Relaxed surfaces of HfTaN (P4/nmm)

Miller indices refer to the conventional cell with roughly a = 3.3 Å, c = 7.8 Å. A slab's termination, or an adsorbate's site, needn't be the most stable one. Unless it was free, the lattice is the bulk crystal's, which may come from another functional.

A (001) slab (4 Hf, 4 N and 4 Ta atoms), relaxed in RPBE:
12
Lattice="3.338 0 0 0 3.338 0 0 0 28.5337" pbc="T T F"
N 0.835 0.835 7.453
Hf 2.504 2.504 7.717
Ta 0.835 0.835 9.664
Ta 2.504 2.504 11.044
Hf 0.835 0.835 13.122
N 2.504 2.504 13.203
N 0.835 0.835 15.33
Hf 2.504 2.504 15.412
Ta 0.835 0.835 17.489
Ta 2.504 2.504 18.87
Hf 0.835 0.835 20.816
N 2.504 2.504 21.081

A (001) slab with O added as an adsorbate (16 Hf, 16 N, 1 O and 16 Ta atoms), relaxed in RPBE with the first 24 atoms held:
49
Lattice="6.676 0 0 0 6.676 0 0 0 28.5337" pbc="T T F"
N 0.835 0.835 6.203
N 4.173 0.835 6.203
N 0.835 4.173 6.203
N 4.173 4.173 6.203
Hf 2.504 2.504 6.467
Hf 5.842 2.504 6.467
Hf 2.504 5.842 6.467
Hf 5.842 5.842 6.467
Ta 0.835 0.835 8.414
Ta 4.173 0.835 8.414
Ta 0.835 4.173 8.414
Ta 4.173 4.173 8.414
Ta 2.504 2.504 9.794
Ta 5.842 2.504 9.794
Ta 2.504 5.842 9.794
Ta 5.842 5.842 9.794
Hf 0.835 0.835 11.872
Hf 4.173 0.835 11.872
Hf 0.835 4.173 11.872
Hf 4.173 4.173 11.872
N 2.504 2.504 11.953
N 5.842 2.504 11.953
N 2.504 5.842 11.953
N 5.842 5.842 11.953
N 0.835 0.831 14.04
N 0.835 4.171 14.047
N 4.173 0.84 14.096
N 4.173 4.17 14.105
Hf 2.518 2.503 14.158
Hf 5.827 2.503 14.158
Hf 2.519 5.843 14.17
Hf 5.826 5.843 14.17
Ta 0.835 0.87 16.177
Ta 0.835 4.107 16.186
Ta 4.173 0.837 16.28
Ta 4.173 4.191 16.292
Ta 2.485 2.508 17.641
Ta 5.86 2.508 17.641
Ta 2.382 5.831 17.65
Ta 5.963 5.831 17.65
Hf 4.173 4.278 19.544
Hf 4.173 0.964 19.553
N 2.776 5.956 19.684
N 5.569 5.956 19.684
N 2.524 2.508 19.883
N 5.821 2.508 19.883
Hf 0.835 3.836 19.934
Hf 0.835 0.255 20.1
O 0.835 5.339 21.295

A (001) slab with O added as an adsorbate (16 Hf, 16 N, 1 O and 16 Ta atoms), relaxed in RPBE with the first 24 atoms held:
49
Lattice="6.676 0 0 0 6.676 0 0 0 28.5337" pbc="T T F"
N 0.835 0.835 6.203
N 4.173 0.835 6.203
N 0.835 4.173 6.203
N 4.173 4.173 6.203
Hf 2.504 2.504 6.467
Hf 5.842 2.504 6.467
Hf 2.504 5.842 6.467
Hf 5.842 5.842 6.467
Ta 0.835 0.835 8.414
Ta 4.173 0.835 8.414
Ta 0.835 4.173 8.414
Ta 4.173 4.173 8.414
Ta 2.504 2.504 9.794
Ta 5.842 2.504 9.794
Ta 2.504 5.842 9.794
Ta 5.842 5.842 9.794
Hf 0.835 0.835 11.872
Hf 4.173 0.835 11.872
Hf 0.835 4.173 11.872
Hf 4.173 4.173 11.872
N 2.504 2.504 11.953
N 5.842 2.504 11.953
N 2.504 5.842 11.953
N 5.842 5.842 11.953
N 0.835 0.835 14.029
N 4.173 0.835 14.082
N 0.835 4.173 14.082
N 4.173 4.173 14.107
Hf 2.512 2.512 14.163
Hf 5.833 2.512 14.163
Hf 2.512 5.833 14.163
Hf 5.833 5.833 14.163
Ta 0.835 0.835 16.148
Ta 4.173 0.835 16.258
Ta 0.835 4.173 16.258
Ta 4.173 4.173 16.289
Ta 2.468 2.468 17.632
Ta 5.877 2.468 17.632
Ta 2.468 5.877 17.632
Ta 5.877 5.877 17.632
Hf 4.173 0.835 19.586
Hf 0.835 4.173 19.586
Hf 4.173 4.173 19.61
N 2.543 2.543 19.778
N 5.802 2.543 19.778
N 2.543 5.802 19.778
N 5.802 5.802 19.778
Hf 0.835 0.835 20.22
O 0.835 0.835 22.01

A (001) slab (16 Hf, 16 N and 16 Ta atoms), relaxed in RPBE with the first 24 atoms held:
48
Lattice="6.676 0 0 0 6.676 0 0 0 28.5337" pbc="T T F"
N 0.835 0.835 6.203
N 4.173 0.835 6.203
N 0.835 4.173 6.203
N 4.173 4.173 6.203
Hf 2.504 2.504 6.467
Hf 5.842 2.504 6.467
Hf 2.504 5.842 6.467
Hf 5.842 5.842 6.467
Ta 0.835 0.835 8.414
Ta 4.173 0.835 8.414
Ta 0.835 4.173 8.414
Ta 4.173 4.173 8.414
Ta 2.504 2.504 9.794
Ta 5.842 2.504 9.794
Ta 2.504 5.842 9.794
Ta 5.842 5.842 9.794
Hf 0.835 0.835 11.872
Hf 4.173 0.835 11.872
Hf 0.835 4.173 11.872
Hf 4.173 4.173 11.872
N 2.504 2.504 11.953
N 5.842 2.504 11.953
N 2.504 5.842 11.953
N 5.842 5.842 11.953
N 0.835 0.834 14.079
N 4.173 0.834 14.08
N 0.835 4.172 14.079
N 4.173 4.172 14.078
Hf 2.503 2.504 14.158
Hf 5.842 2.504 14.158
Hf 2.504 5.843 14.158
Hf 5.841 5.843 14.158
Ta 0.835 0.833 16.238
Ta 4.173 0.833 16.238
Ta 0.835 4.172 16.237
Ta 4.173 4.171 16.237
Ta 2.503 2.502 17.611
Ta 5.842 2.502 17.611
Ta 2.504 5.84 17.612
Ta 5.841 5.84 17.612
Hf 0.835 0.832 19.561
Hf 4.173 0.834 19.56
Hf 0.835 4.179 19.56
Hf 4.173 4.165 19.56
N 2.509 2.503 19.821
N 5.836 2.503 19.821
N 2.499 5.842 19.822
N 5.846 5.842 19.822
